Relaxed point defects in Ag2MgSiSe4 (I-4)

Each is one defect in a periodic cell, named by the atoms that it adds and removes. Nearby atoms may have rearranged, and its site needn't be the most stable one. Unless it was free, the lattice is the bulk crystal's, which may come from another functional.

One Se vacancy (Ag12Mg6Se23Si6, charge +2), loosely relaxed in r2SCAN:
47
Lattice="2.9959 -8.9876 -5.5998 2.9959 8.9876 -5.5998 8.9876 -2.9959 5.5998" pbc="T T T"
Si 8.933 -0.039 -8.396
Ag 6.046 -3.034 -8.268
Se 4.286 1.294 -7.252
Se 4.366 -4.655 -6.964
Se 7.776 -1.42 -6.981
Mg 5.449 -0.749 -6.317
Ag 9.018 -3.586 -5.916
Mg 5.967 5.96 -5.583
Ag 3.007 8.883 -5.575
Ag 3.115 -2.812 -5.508
Mg 11.985 -0.076 -5.536
Mg 5.85 -6.057 -5.418
Se 10.607 -1.93 -4.378
Se 13.321 -4.464 -4.053
Se 7.262 -4.335 -4.113
Se 4.596 4.274 -4.147
Se 4.543 -7.674 -3.962
Se 4.727 -1.413 -3.984
Si 11.917 -3.069 -2.898
Ag 2.951 -5.808 -2.827
Si 6.023 -2.888 -2.816
Ag 2.933 0.148 -2.655
Ag 8.846 -5.959 -2.606
Ag 9.559 -0.397 -2.568
Si 5.547 3.603 -2.242
Se 7.667 4.164 -1.879
Se 10.605 1.741 -1.551
Se 10.606 -4.29 -1.467
Se 4.685 -4.221 -1.507
Se 1.383 -1.719 -1.499
Se 7.424 -1.588 -1.533
Se 10.706 -10.266 -1.389
Se 7.345 -7.84 -1.45
Se 4.662 1.787 -1.302
Ag 6.552 -5.654 -0.462
Ag 11.797 -0.132 -0.162
Mg 8.994 -2.928 0.034
Ag 6.145 -0.017 0.102
Mg 8.986 2.92 0.061
Se 10.256 -7.277 1.407
Se 4.215 -1.282 1.374
Se 7.664 -4.528 1.547
Se 10.274 -1.298 1.575
Se 7.654 1.435 1.638
Ag 6.083 -2.595 2.648
Si 8.999 -5.948 2.757
Si 8.992 0.07 2.89

One Se vacancy (Ag12Mg6Se23Si6, charge -2), relaxed in r2SCAN:
47
Lattice="2.9959 -8.9876 -5.5998 2.9959 8.9876 -5.5998 8.9876 -2.9959 5.5998" pbc="T T T"
Si 9.012 -0.057 -8.402
Ag 5.98 -2.95 -8.35
Ag 5.999 3.019 -8.148
Se 4.277 -4.695 -7.059
Se 7.653 -1.289 -7.054
Se 4.484 1.181 -6.899
Mg 5.927 5.951 -5.665
Ag 9.177 -2.928 -5.584
Mg 11.96 -0.015 -5.607
Mg 5.909 -5.991 -5.529
Ag 3.043 -2.877 -5.497
Mg 6.657 0.348 -5.16
Ag 8.712 2.262 -5.203
Se 4.871 -1.525 -4.151
Se 13.279 -4.368 -4.104
Se 7.294 -4.308 -4.14
Se 4.573 4.453 -4.134
Se 4.65 -7.651 -4.031
Se 10.758 -1.569 -3.944
Ag 8.678 0.378 -3.295
Si 5.904 2.761 -3.06
Ag 9.031 -5.951 -2.878
Si 6.028 -2.951 -2.784
Ag 3.066 -0.024 -2.785
Ag 8.941 5.803 -2.796
Si 12.085 -2.972 -2.72
Se 10.57 -10.327 -1.563
Se 7.41 -7.685 -1.594
Se 1.309 -1.69 -1.581
Se 7.436 -1.587 -1.585
Se 10.552 1.679 -1.598
Se 7.232 4.192 -1.56
Se 10.642 -4.273 -1.474
Se 4.78 -4.303 -1.372
Se 4.479 1.726 -1.412
Ag 5.929 -0.002 -0.06
Ag 12.006 0.044 -0.097
Mg 8.951 3.051 -0.088
Ag 11.98 -11.963 -0.005
Mg 8.943 -2.97 -0.021
Se 7.62 -4.776 1.308
Se 7.704 1.35 1.429
Se 10.336 -7.379 1.505
Se 4.279 -1.421 1.45
Se 10.282 -1.353 1.473
Si 8.94 -6.013 2.72
Si 8.968 -0.01 2.775

One Se vacancy (Ag12Mg6Se23Si6, charge +1, atomic moments summing to 0.6 μB), relaxed in r2SCAN:
47
Lattice="2.9959 -8.9876 -5.5998 2.9959 8.9876 -5.5998 8.9876 -2.9959 5.5998" pbc="T T T"
Si 8.941 -0.021 -8.415
Ag 6.151 -3.145 -8.337
Se 4.307 1.28 -7.196
Se 4.364 -4.687 -6.99
Se 7.78 -1.397 -7.007
Mg 5.428 -0.828 -6.344
Ag 9.117 -3.485 -5.874
Mg 12.012 -0.06 -5.561
Mg 5.952 6.007 -5.574
Ag 2.995 8.891 -5.571
Mg 5.924 -6.086 -5.476
Ag 3.127 -2.848 -5.53
Se 10.649 -1.872 -4.328
Se 4.687 4.229 -4.266
Se 7.259 -4.317 -4.109
Se 4.561 -7.645 -3.987
Se 13.345 -4.474 -4.011
Se 4.718 -1.443 -3.991
Si 11.952 -3.052 -2.877
Ag 2.965 -5.832 -2.78
Si 6.008 -2.916 -2.809
Ag 2.921 0.191 -2.669
Ag 8.858 -5.923 -2.644
Ag 9.518 -0.386 -2.511
Si 5.337 3.818 -2.099
Se 7.634 4.003 -1.918
Se 7.367 -7.821 -1.472
Se 10.622 -4.284 -1.464
Se 4.67 -4.22 -1.469
Se 1.385 -1.688 -1.526
Se 7.393 -1.601 -1.511
Se 10.616 1.753 -1.544
Se 10.672 -10.296 -1.438
Se 4.641 1.75 -1.38
Ag 6.574 -5.647 -0.46
Ag 11.832 -0.083 -0.128
Mg 8.979 -2.943 0.022
Mg 8.966 2.977 0.036
Ag 6.106 0.052 0.075
Se 10.28 -7.297 1.426
Se 4.251 -1.278 1.401
Se 10.247 -1.294 1.527
Se 7.677 -4.526 1.555
Se 7.661 1.447 1.617
Si 9.005 -5.95 2.753
Ag 5.892 -2.774 2.859
Si 8.975 0.056 2.863

One Se vacancy (Ag12Mg6Se23Si6, charge -1, atomic moments summing to 0.5 μB), relaxed in r2SCAN:
47
Lattice="2.9959 -8.9876 -5.5998 2.9959 8.9876 -5.5998 8.9876 -2.9959 5.5998" pbc="T T T"
Ag 5.951 -3.058 -8.462
Ag 6.066 2.938 -8.197
Se 7.625 -1.338 -7.2
Se 4.36 -4.734 -7.082
Se 4.485 1.181 -6.896
Mg 6.142 -6.038 -5.724
Ag 3.015 -8.903 -5.59
Ag 2.993 -2.993 -5.565
Ag 8.981 -2.77 -5.437
Mg 6.468 0.017 -5.314
Ag 8.044 2.274 -4.551
Se 4.709 4.472 -4.231
Se 4.772 -7.577 -4.138
Se 7.341 -4.387 -4.105
Se 13.321 -4.338 -4.109
Se 4.806 -1.671 -4.148
Se 10.841 -1.578 -3.998
Ag 8.639 -0.093 -3.301
Si 6.226 3.151 -3.043
Ag 3.073 0.023 -2.914
Si 11.922 2.973 -2.862
Si 6.03 -8.971 -2.801
Si 6.002 -3.062 -2.772
Ag 8.877 -6.11 -2.675
Si 12.09 -3.003 -2.7
Se 4.79 1.774 -1.75
Se 10.588 -10.269 -1.556
Se 1.29 -1.628 -1.605
Se 10.501 1.671 -1.614
Se 10.634 -4.302 -1.488
Se 7.368 -1.692 -1.524
Se 4.741 -4.339 -1.353
Se 7.304 4.466 -1.436
Se 7.157 -7.634 -1.305
Mg 3.008 -2.881 -0.118
Ag 6.011 0.133 -0.098
Ag 11.992 0.069 -0.122
Mg 8.972 3.075 -0.059
Mg 8.996 -8.924 -0.024
Mg 8.926 -3.055 0.01
Se 7.558 -4.851 1.307
Se 4.365 -1.28 1.449
Se 10.26 -1.338 1.421
Se 7.698 1.429 1.5
Se 10.345 -7.39 1.563
Ag 6.054 -3.09 2.724
Si 8.986 0.008 2.76

One Mg vacancy (Ag12Mg5Se24Si6, charge -2), relaxed in r2SCAN:
47
Lattice="2.9959 -8.9876 -5.5998 2.9959 8.9876 -5.5998 8.9876 -2.9959 5.5998" pbc="T T T"
Ag 5.981 0.004 -11.162
Si 8.964 -0.025 -8.379
Ag 6.132 -2.864 -8.283
Ag 5.897 2.858 -8.278
Se 4.335 -4.643 -7.095
Se 7.536 -1.038 -6.998
Se 4.422 1.091 -6.986
Ag 8.843 -2.881 -5.74
Ag 3.107 2.924 -5.712
Mg 5.995 -5.952 -5.619
Mg 11.958 0.004 -5.588
Mg 5.996 5.955 -5.613
Ag 3.067 -2.871 -5.465
Ag 8.901 2.882 -5.483
Se 4.922 -1.571 -4.213
Se 7.073 1.563 -4.204
Se 4.73 -7.61 -4.137
Se 7.31 -4.358 -4.109
Se 13.256 -4.358 -4.099
Se 10.65 -1.646 -4.125
Se 4.662 4.386 -4.086
Ag 3.14 -0.136 -2.905
Ag 8.865 0.084 -2.926
Ag 8.999 -5.991 -2.801
Si 5.949 -2.997 -2.833
Si 11.994 -2.942 -2.772
Si 6.014 2.977 -2.843
Si 11.991 2.975 -2.8
Ag 8.97 5.966 -2.796
Se 10.624 -10.271 -1.502
Se 7.371 -7.675 -1.508
Se 4.636 -4.344 -1.499
Se 10.618 -4.303 -1.499
Se 1.363 -1.692 -1.506
Se 7.355 -1.74 -1.484
Se 4.611 1.723 -1.503
Se 10.62 1.676 -1.506
Se 7.314 4.305 -1.465
Mg 9.007 -2.998 0.004
Ag 5.989 0.004 -0.049
Mg 8.995 3.015 -0.018
Se 10.313 -7.36 1.503
Se 7.694 -4.666 1.478
Se 4.29 -1.365 1.477
Se 10.327 -1.362 1.507
Se 7.713 1.341 1.464
Si 9.019 0.004 2.794

One Mg vacancy (Ag12Mg5Se24Si6, charge -1, atomic moments summing to 0.7 μB), relaxed in r2SCAN:
47
Lattice="2.9959 -8.9876 -5.5998 2.9959 8.9876 -5.5998 8.9876 -2.9959 5.5998" pbc="T T T"
Ag 5.991 -0.001 -11.168
Si 8.968 -0.023 -8.407
Ag 6.104 -2.9 -8.298
Ag 5.896 2.881 -8.289
Se 4.334 -4.64 -7.092
Se 7.535 -1.077 -7.043
Se 4.416 1.113 -6.995
Ag 8.865 -2.868 -5.754
Ag 3.104 2.935 -5.709
Mg 5.997 -5.944 -5.611
Mg 11.959 -0.008 -5.595
Ag 3.055 -2.891 -5.465
Ag 8.89 2.876 -5.495
Se 4.892 -1.572 -4.194
Se 7.071 1.559 -4.193
Se 4.719 -7.602 -4.133
Se 13.268 -4.353 -4.094
Se 7.331 -4.338 -4.104
Se 10.644 -1.653 -4.109
Se 4.672 4.382 -4.085
Ag 3.113 -0.123 -2.892
Ag 8.871 0.083 -2.933
Ag 8.996 -5.994 -2.793
Si 5.969 -2.987 -2.822
Si 11.995 -2.954 -2.77
Si 6.01 2.982 -2.824
Si 11.986 2.972 -2.803
Ag 8.988 5.972 -2.804
Se 10.63 -10.279 -1.496
Se 7.351 -7.681 -1.507
Se 4.646 -4.341 -1.504
Se 10.624 -4.307 -1.488
Se 1.361 -1.699 -1.51
Se 7.368 -1.718 -1.482
Se 4.611 1.718 -1.501
Se 10.613 1.667 -1.511
Se 7.326 4.314 -1.469
Ag 5.994 0.012 -0.051
Mg 3.006 -3.025 -0.017
Mg 9.011 -2.994 0.018
Mg 8.996 3.009 -0.005
Se 10.307 -7.371 1.505
Se 7.689 -4.677 1.47
Se 4.303 -1.361 1.472
Se 10.331 -1.349 1.512
Se 7.702 1.345 1.479
Si 9.013 0.003 2.801

One Si vacancy (Ag12Mg6Se24Si5, charge -4), relaxed in r2SCAN:
47
Lattice="2.9959 -8.9876 -5.5998 2.9959 8.9876 -5.5998 8.9876 -2.9959 5.5998" pbc="T T T"
Ag 6.001 -0.016 -11.179
Ag 6.132 -3.104 -8.764
Si 8.992 -0.072 -8.386
Ag 5.91 2.99 -8.139
Se 4.374 -4.678 -7.11
Se 7.668 -1.376 -7.087
Se 4.296 1.254 -6.877
Mg 5.976 -6.166 -5.633
Ag 9.203 -3.097 -5.612
Ag 3.02 -2.994 -5.602
Ag 8.913 2.719 -5.582
Ag 2.987 3.414 -5.572
Mg 5.823 5.974 -5.557
Mg 6.184 -0.008 -5.505
Se 7.208 -4.33 -4.175
Se 4.679 -1.63 -4.087
Se 7.217 1.638 -4.058
Se 4.831 4.291 -4.118
Se 4.623 -7.634 -3.976
Se 13.322 -4.364 -4.009
Se 10.777 -1.63 -4.041
Ag 8.822 -0.095 -3.215
Ag 9.039 -5.934 -3.053
Si 5.952 -3.014 -2.786
Si 12.044 -2.989 -2.706
Ag 3.078 0.118 -2.48
Ag 9.039 5.901 -2.381
Se 10.516 1.722 -1.659
Se 7.439 -7.691 -1.611
Se 1.327 -1.658 -1.591
Se 10.675 -10.227 -1.495
Se 10.586 -4.295 -1.498
Se 7.297 -1.698 -1.475
Se 4.635 1.843 -1.51
Se 7.359 4.23 -1.536
Se 4.636 -4.274 -1.411
Ag 5.692 0.077 -0.053
Mg 8.978 3.151 -0.085
Mg 8.974 -8.979 -0.016
Mg 8.97 -2.937 -0.001
Se 7.679 -4.648 1.381
Se 10.318 -1.304 1.447
Se 7.728 1.334 1.37
Se 10.301 -7.375 1.505
Se 4.284 -1.441 1.547
Si 8.934 -5.976 2.735
Si 9.028 0.053 2.74

One Si vacancy (Ag12Mg6Se24Si5, charge -3, atomic moments summing to 0.7 μB), relaxed in r2SCAN:
47
Lattice="2.9959 -8.9876 -5.5998 2.9959 8.9876 -5.5998 8.9876 -2.9959 5.5998" pbc="T T T"
Ag 6.127 -3.114 -8.656
Si 8.98 -0.047 -8.399
Ag 5.927 2.989 -8.164
Se 4.359 -4.681 -7.12
Se 7.639 -1.341 -7.09
Se 4.264 1.297 -6.902
Mg 5.972 -6.136 -5.651
Ag 9.141 -3.066 -5.64
Ag 3.013 -2.989 -5.606
Ag 8.959 2.732 -5.563
Mg 6.116 0.036 -5.519
Ag 2.989 3.467 -5.522
Mg 5.872 5.89 -5.536
Se 7.216 -4.331 -4.189
Se 4.666 -1.618 -4.084
Se 10.756 -1.634 -4.074
Se 7.224 1.675 -4.064
Se 4.629 -7.616 -4.001
Se 13.339 -4.35 -4.008
Se 4.833 4.241 -4.025
Ag 8.863 -0.031 -3.139
Ag 9.035 -5.942 -3.041
Si 5.952 -3.011 -2.812
Si 12.033 -2.98 -2.728
Ag 2.989 0.12 -2.52
Ag 9.032 5.883 -2.452
Se 7.436 -7.691 -1.611
Se 10.521 1.727 -1.63
Se 10.665 -10.244 -1.514
Se 10.593 -4.303 -1.517
Se 1.342 -1.713 -1.529
Se 7.333 -1.694 -1.52
Se 4.621 1.757 -1.49
Se 7.357 4.25 -1.52
Se 4.675 -4.298 -1.418
Ag 5.775 -0.021 -0.078
Mg 8.974 3.167 -0.061
Mg 8.984 -8.984 -0.025
Mg 8.991 -2.949 -0.012
Ag 0.014 -0.003 0.009
Se 7.69 -4.638 1.407
Se 10.325 -1.304 1.438
Se 7.721 1.329 1.359
Se 10.304 -7.377 1.503
Se 4.266 -1.431 1.531
Si 8.954 -5.983 2.745
Si 9.013 0.041 2.733

One interstitial Se atom (Ag12Mg6Se25Si6, charge -2), loosely relaxed in r2SCAN:
49
Lattice="2.9959 -8.9876 -5.5998 2.9959 8.9876 -5.5998 8.9876 -2.9959 5.5998" pbc="T T T"
Ag 5.62 -3.286 -8.495
Si 8.993 -0.005 -8.226
Se 7.345 -1.602 -7.471
Se 4.585 1.244 -7.087
Se 4.427 -4.986 -6.941
Se 9.219 0.496 -5.923
Ag 9.053 -2.654 -5.734
Mg 6.365 -0.084 -5.631
Ag 3.224 -3.116 -5.546
Mg 5.981 5.8 -5.526
Mg 6.148 -6.151 -5.264
Se 7.194 -4.009 -4.315
Se 13.331 -4.4 -4.224
Se 10.943 -1.629 -4.14
Se 4.692 -1.478 -4.086
Se 4.558 4.256 -4.067
Se 4.62 -7.701 -4.007
Se 7.198 1.822 -4.037
Ag 8.941 -0.059 -3.033
Se 7.994 -7.473 -2.818
Ag 3.035 -5.865 -2.793
Si 12.186 -2.975 -2.844
Si 5.954 -2.867 -2.799
Ag 8.893 5.818 -2.773
Si 5.862 2.965 -2.688
Ag 8.902 -5.03 -2.634
Ag 2.979 -0.05 -2.646
Se 10.585 -10.333 -1.58
Se 10.661 1.604 -1.625
Se 1.37 -1.859 -1.48
Se 7.368 -1.617 -1.483
Se 4.796 -4.318 -1.443
Se 10.914 -4.224 -1.375
Se 4.616 1.613 -1.334
Se 7.23 4.251 -1.339
Ag 6.969 -5.983 -0.754
Mg 8.826 -8.674 -0.527
Mg 9.016 -3.025 -0.069
Ag 12.012 -0.139 -0.12
Ag 0.05 0.027 -0.082
Mg 9.076 2.954 -0.13
Ag 6.001 -0.052 0.28
Se 10.276 -7.409 1.325
Se 7.703 -4.67 1.435
Se 8.008 1.28 1.421
Se 10.393 -1.518 1.492
Se 4.208 -1.51 1.552
Si 9.031 -6.076 2.694
Si 9.095 -0.135 2.771

One interstitial Se atom (Ag12Mg6Se25Si6, charge -1, atomic moments summing to 0.7 μB), loosely relaxed in r2SCAN:
49
Lattice="2.9959 -8.9876 -5.5998 2.9959 8.9876 -5.5998 8.9876 -2.9959 5.5998" pbc="T T T"
Ag 5.654 -3.258 -8.536
Si 8.97 -0.095 -8.263
Se 7.356 -1.621 -7.388
Se 4.546 1.28 -7.095
Se 4.335 -4.902 -6.998
Se 9.263 0.557 -6.045
Ag 9.059 -2.684 -5.668
Mg 6.237 -0.072 -5.626
Ag 3.151 -3.057 -5.542
Mg 6.003 5.786 -5.535
Mg 6.013 -6.088 -5.432
Se 7.148 -4.058 -4.344
Se 13.331 -4.361 -4.221
Se 10.906 -1.601 -4.134
Se 4.656 -1.49 -4.061
Se 7.21 1.803 -4.085
Se 4.588 4.258 -4.055
Se 4.691 -7.686 -3.987
Ag 8.928 -0.003 -3.053
Ag 3.066 -5.871 -2.761
Ag 8.95 -5.072 -2.799
Si 12.165 -2.961 -2.836
Si 5.949 -2.885 -2.812
Ag 8.902 5.811 -2.766
Si 5.883 2.944 -2.69
Se 8.161 -7.532 -2.575
Ag 2.947 -0.002 -2.641
Se 10.63 -10.415 -1.56
Se 10.635 1.619 -1.605
Se 1.399 -1.869 -1.476
Se 7.388 -1.635 -1.528
Se 4.825 -4.334 -1.432
Se 10.866 -4.209 -1.41
Se 7.238 4.246 -1.35
Se 4.615 1.619 -1.326
Ag 7.016 -5.933 -0.765
Mg 8.924 -8.833 -0.358
Mg 9.011 -3.005 -0.054
Ag 12.007 -0.077 -0.105
Ag 0.146 0 -0.054
Mg 9.061 2.964 -0.094
Ag 6.008 -0.101 0.192
Se 10.302 -7.417 1.383
Se 7.717 -4.673 1.446
Se 7.905 1.274 1.419
Se 4.235 -1.507 1.544
Se 10.377 -1.468 1.476
Si 9.034 -6.077 2.723
Si 9.037 -0.142 2.763

One interstitial Ag atom (Ag13Mg6Se24Si6, charge +1), relaxed in r2SCAN:
49
Lattice="2.9959 -8.9876 -5.5998 2.9959 8.9876 -5.5998 8.9876 -2.9959 5.5998" pbc="T T T"
Ag 6.055 -2.878 -8.494
Ag 6 3.046 -8.279
Se 4.478 -4.529 -7.102
Se 7.584 -1.199 -7.118
Se 4.341 1.334 -7.085
Mg 5.931 5.869 -5.652
Mg 6 -5.907 -5.574
Mg 5.94 0.028 -5.583
Ag 8.896 -2.785 -5.537
Ag 8.931 2.936 -5.524
Ag 3.145 8.864 -5.527
Se 13.27 -4.312 -4.159
Se 10.739 -1.584 -4.155
Se 4.624 -7.491 -4.094
Se 7.319 -4.288 -4.079
Se 4.681 -1.626 -4.091
Se 4.646 4.32 -4.109
Se 7.241 1.624 -4.039
Ag 8.887 4.663 -3.091
Si 5.903 -8.867 -2.819
Si 5.998 -2.952 -2.786
Si 12.011 -2.95 -2.834
Ag 9.015 -0.051 -2.819
Ag 2.986 0.024 -2.819
Si 5.884 2.953 -2.764
Ag 8.987 -5.919 -2.75
Se 10.591 1.775 -1.601
Se 7.348 -7.662 -1.523
Se 10.651 -4.219 -1.518
Se 1.4 -1.718 -1.538
Se 7.325 -1.619 -1.47
Se 4.701 -4.28 -1.446
Se 4.563 1.664 -1.441
Se 7.139 4.286 -1.364
Se 10.884 -10.169 -1.346
Mg 9.098 -2.794 -0.083
Ag 11.925 0.085 -0.102
Mg 9.026 -8.927 -0.025
Ag 11.975 -5.94 -0.026
Mg 8.984 3.036 -0.032
Ag 6.068 0.092 0.085
Se 7.964 -4.717 1.21
Se 4.036 -1.206 1.283
Se 10.389 -7.386 1.492
Se 10.349 -1.259 1.516
Se 7.743 1.44 1.555
Ag 6.136 -1.537 2.539
Si 9.08 -6.018 2.736
Si 9.126 0.139 2.836

One interstitial Mg atom (Ag12Mg7Se24Si6, charge +2), loosely relaxed in r2SCAN:
49
Lattice="2.9959 -8.9876 -5.5998 2.9959 8.9876 -5.5998 8.9876 -2.9959 5.5998" pbc="T T T"
Ag 5.971 -0.111 -11.082
Ag 6.011 -3.018 -8.439
Si 8.831 -0.004 -8.41
Ag 5.921 2.978 -8.36
Se 4.391 -4.66 -7.066
Se 7.56 -1.304 -7.088
Se 4.308 1.291 -7.076
Mg 6.009 -5.99 -5.598
Ag 3.038 -2.977 -5.578
Ag 8.945 -2.972 -5.611
Mg 5.949 0.024 -5.582
Ag 8.967 3.09 -5.489
Mg 11.972 0.006 -5.337
Se 4.703 4.369 -4.151
Se 4.637 -7.59 -4.118
Se 7.307 -4.366 -4.128
Se 13.232 -4.399 -4.071
Se 4.728 -1.659 -4.094
Se 10.631 -1.688 -4.071
Se 7.305 1.63 -4.11
Mg 8.981 -8.987 -2.977
Si 6.001 3.017 -2.855
Ag 8.988 -5.897 -2.784
Si 6.012 -3.028 -2.81
Si 11.957 -3.021 -2.772
Ag 3.062 -0.048 -2.784
Ag 8.975 0.004 -2.777
Ag 8.993 5.9 -2.817
Se 10.626 -10.228 -1.473
Se 7.328 -7.744 -1.484
Se 4.666 -4.359 -1.533
Se 7.389 -1.756 -1.494
Se 1.357 -1.647 -1.473
Se 10.62 1.714 -1.505
Se 4.618 1.751 -1.542
Se 7.3 4.343 -1.514
Se 10.636 -4.326 -1.45
Ag 6 0.013 -0.244
Mg 2.975 -3.093 -0.14
Mg 8.999 3.095 -0.119
Mg 9.04 -2.991 0.014
Ag 11.973 0.028 -0.007
Se 4.209 -1.333 1.436
Se 10.324 -7.289 1.532
Se 7.736 -4.613 1.49
Se 10.354 -1.379 1.525
Se 7.766 1.34 1.454
Si 8.999 -5.964 2.831
Si 9.134 0.005 2.811

One interstitial Mg atom (Ag12Mg7Se24Si6, charge +1, atomic moments summing to 0.6 μB), loosely relaxed in r2SCAN:
49
Lattice="2.9959 -8.9876 -5.5998 2.9959 8.9876 -5.5998 8.9876 -2.9959 5.5998" pbc="T T T"
Ag 6.084 -2.977 -8.431
Ag 5.837 2.932 -8.298
Se 4.376 -4.617 -7.137
Se 7.561 -1.231 -7.105
Se 4.269 1.263 -6.99
Mg 5.933 -5.955 -5.616
Ag 3.046 -2.971 -5.583
Ag 8.963 -2.851 -5.639
Mg 5.96 -0.005 -5.557
Ag 14.9 -3.069 -5.497
Ag 8.99 3.118 -5.421
Mg 12.05 0.068 -5.342
Se 4.503 -7.485 -4.169
Se 7.342 -4.362 -4.201
Se 13.226 -4.408 -4.056
Se 4.733 -1.669 -4.062
Se 10.697 -1.654 -4.085
Se 7.29 1.635 -4.095
Se 4.731 4.373 -4.144
Mg 8.871 -8.99 -2.977
Ag 8.893 5.746 -2.964
Si 5.834 -8.886 -2.88
Si 6.055 -3.066 -2.839
Si 11.961 -3.016 -2.763
Ag 9.007 0.017 -2.825
Si 5.98 3.002 -2.819
Ag 8.945 -5.898 -2.727
Ag 3.027 -0.101 -2.725
Si 12.025 3.02 -2.723
Se 4.732 -4.438 -1.59
Se 7.449 -1.772 -1.559
Se 10.599 -10.215 -1.507
Se 10.622 -4.317 -1.456
Se 4.576 1.745 -1.521
Se 10.599 1.725 -1.494
Se 7.264 4.318 -1.461
Se 1.363 -1.684 -1.38
Se 7.425 -7.655 -1.349
Ag 5.904 -0.106 -0.329
Mg 3.074 -3.164 -0.173
Mg 8.972 3.079 -0.078
Mg 9.06 -2.959 0.025
Ag 11.958 0.085 0.022
Se 4.334 -1.526 1.332
Se 7.735 1.308 1.407
Se 7.815 -4.599 1.522
Se 10.371 -1.372 1.543
Se 10.391 -7.27 1.605
Si 9.089 0.01 2.794

Se in place of one Ag atom (Ag11Mg6Se25Si6, charge +3), loosely relaxed in r2SCAN:
48
Lattice="2.9959 -8.9876 -5.5998 2.9959 8.9876 -5.5998 8.9876 -2.9959 5.5998" pbc="T T T"
Ag 6.046 -3.152 -8.321
Si 8.991 -0.093 -8.32
Se 4.309 -4.721 -7.06
Se 7.598 -1.355 -7.073
Se 4.409 1.334 -7.113
Mg 6.014 -5.988 -5.662
Mg 6.006 0.013 -5.567
Ag 3.009 2.974 -5.617
Se 3.034 8.872 -5.58
Ag 8.93 -3.019 -5.515
Ag 8.94 3.071 -5.536
Mg 6.041 5.972 -5.501
Se 10.731 -1.624 -4.18
Se 7.249 -4.413 -4.08
Se 4.691 -1.668 -4.134
Se 7.314 1.632 -4.08
Se 4.696 4.319 -4.124
Se 4.619 -7.644 -4.049
Se 13.356 -4.421 -4.045
Ag 3.123 0.012 -2.868
Si 11.858 2.996 -2.856
Ag 8.955 -6.032 -2.803
Ag 2.979 -5.901 -2.777
Si 5.983 -3.009 -2.804
Si 12.003 -2.886 -2.802
Ag 8.972 -0.063 -2.825
Si 5.999 2.98 -2.798
Ag 8.815 5.971 -2.836
Se 10.575 -10.33 -1.599
Se 10.678 -4.308 -1.629
Se 7.261 -7.647 -1.482
Se 4.594 -4.285 -1.496
Se 7.351 -1.733 -1.498
Se 1.377 -1.618 -1.527
Se 4.649 1.676 -1.488
Se 10.627 1.674 -1.506
Se 7.298 4.311 -1.459
Mg 9.034 -3.029 -0.077
Mg 8.94 2.945 -0.081
Mg 8.99 -8.886 0.007
Ag 11.965 -5.928 -0.05
Ag 6.106 0.046 -0.049
Se 10.31 -7.245 1.515
Se 7.657 -4.555 1.494
Se 10.336 -1.409 1.462
Se 4.317 -1.269 1.459
Se 7.712 1.344 1.539
Si 9.069 -0.03 2.734

Se in place of one Ag atom (Ag11Mg6Se25Si6, charge +1), relaxed in r2SCAN:
48
Lattice="2.9959 -8.9876 -5.5998 2.9959 8.9876 -5.5998 8.9876 -2.9959 5.5998" pbc="T T T"
Ag 5.999 -0.041 -11.154
Se 5.416 2.574 -8.693
Ag 5.988 -3.106 -8.385
Si 9.052 -0.053 -8.364
Se 7.594 -1.318 -7.151
Se 4.183 1.293 -7.111
Se 4.356 -4.713 -7.024
Ag 8.95 -3.002 -5.689
Mg 12.011 -0.134 -5.615
Mg 6.119 0.061 -5.604
Mg 6.053 -5.953 -5.547
Ag 3.028 -3.039 -5.49
Ag 2.947 3.155 -5.462
Se 4.783 -1.579 -4.18
Se 4.76 -7.696 -4.092
Se 13.274 -4.404 -4.089
Se 7.377 -4.327 -4.074
Se 10.621 -1.677 -4.125
Se 7.352 1.726 -4.148
Se 4.777 4.401 -4.13
Si 11.861 -3.111 -2.891
Si 6.071 -2.924 -2.81
Ag 3.067 -0.026 -2.827
Ag 8.988 0.059 -2.842
Si 6.019 3.013 -2.805
Ag 8.929 -6.044 -2.72
Si 11.942 3.083 -2.702
Se 4.64 -4.236 -1.688
Se 10.674 -10.35 -1.501
Se 1.398 -1.676 -1.466
Se 7.408 -1.609 -1.502
Se 4.643 1.726 -1.511
Se 10.6 1.72 -1.479
Se 7.379 4.299 -1.494
Se 7.339 -7.75 -1.389
Se 10.631 -4.329 -1.424
Ag 5.945 -5.836 -0.132
Mg 3.117 -3.007 -0.058
Mg 8.989 -2.932 0.003
Ag 6.034 0.076 -0.004
Mg 8.94 2.97 0.028
Se 10.176 -7.339 1.527
Se 7.717 -4.645 1.454
Se 10.326 -1.357 1.519
Se 4.361 -1.346 1.477
Se 7.698 1.359 1.573
Ag 6.01 -3.016 2.765
Si 9.014 -0.016 2.833

Se in place of one Mg atom (Ag12Mg5Se25Si6, charge +2), relaxed in r2SCAN:
48
Lattice="2.9959 -8.9876 -5.5998 2.9959 8.9876 -5.5998 8.9876 -2.9959 5.5998" pbc="T T T"
Ag 6.004 -3.098 -8.433
Se 7.658 -1.396 -7.164
Se 4.357 -4.706 -7.091
Se 4.364 1.357 -7.145
Mg 5.987 -5.997 -5.596
Ag 9.075 -2.995 -5.608
Ag 14.964 -2.981 -5.599
Se 5.952 -0.038 -5.587
Se 4.705 4.326 -4.161
Se 4.672 -7.626 -4.1
Se 7.341 -4.351 -4.126
Se 13.316 -4.386 -4.097
Se 4.626 -1.67 -4.055
Se 10.735 -1.63 -4.089
Se 7.335 1.663 -4.079
Si 6.017 -8.933 -2.823
Ag 9 -6.015 -2.779
Ag 3.005 -5.938 -2.846
Si 11.967 -3.078 -2.832
Si 6.089 -3.015 -2.788
Ag 2.895 0.014 -2.751
Ag 9.054 -0.01 -2.784
Si 5.922 3.003 -2.768
Si 11.971 2.993 -2.806
Se 10.633 -10.29 -1.495
Se 7.319 -7.674 -1.454
Se 10.627 -4.292 -1.47
Se 4.618 -4.232 -1.548
Se 1.324 -1.7 -1.479
Se 7.361 -1.648 -1.5
Se 4.608 1.66 -1.497
Se 10.616 1.688 -1.497
Se 7.369 4.26 -1.54
Mg 9.012 -8.985 -0.03
Ag 11.969 -6.029 -0.02
Ag 5.957 -5.924 -0.034
Mg 2.994 -2.957 -0.008
Mg 8.969 -2.983 0.004
Ag 5.97 -0.013 0.04
Ag 11.947 -0.012 -0.012
Mg 8.98 2.969 0.022
Se 10.285 -7.35 1.495
Se 7.677 -4.649 1.477
Se 4.283 -1.376 1.547
Se 10.274 -1.353 1.483
Se 7.672 1.348 1.501
Ag 6.037 -2.994 2.809
Si 8.98 -0.003 2.796
